Relaxed crystal structures

LiNbIr6 (Fm-3m), relaxed in r2SCAN:
{"group": "Fm-3m", "cell": {"a": 7.705}, "sites": [["Li", "4a", 0, 0, 0], ["Nb", "4b", 0.5, 0.5, 0.5], ["Ir", "24d", 0, 0.25, 0.25]]}

LiNbIr6 (P-6m2), relaxed in r2SCAN:
{"group": "P-6m2", "cell": {"a": 5.499, "c": 4.367}, "sites": [["Li", "1c", "1/3", "2/3", 0], ["Nb", "1f", "2/3", "1/3", 0.5], ["Ir", "3j", 0.8388, 0.1612, 0], ["Ir", "3k", 0.1735, 0.8265, 0.5]]}

LiNbIr8 (Cm), relaxed in r2SCAN:
{"group": "Cm", "cell": {"a": 9.503, "b": 5.46, "c": 11.102, "beta": 97.95}, "sites": [["Ir", "2a", 0, 0, 0], ["Ir", "2a", 0.5028, 0, -0.0093], ["Ir", "4b", 0.2519, 0.2502, -0.0035], ["Ir", "2a", 0.1924, 0, 0.1905], ["Ir", "2a", 0.6932, 0, 0.1919], ["Li", "4b", 0.4496, 0.2475, 0.1915], ["Ir", "2a", 0.0721, 0, 0.3903], ["Ir", "2a", 0.5695, 0, 0.3925], ["Ir", "4b", 0.3183, 0.2474, 0.3831], ["Nb", "2a", 0.264, 0, 0.5914], ["Ir", "2a", 0.7656, 0, 0.5924], ["Ir", "4b", 0.5119, 0.25, 0.5879], ["Nb", "2a", 0.6298, 0, 0.7908], ["Ir", "2a", 0.1311, 0, 0.7898], ["Ir", "4b", 0.3808, 0.2498, 0.7929]]}
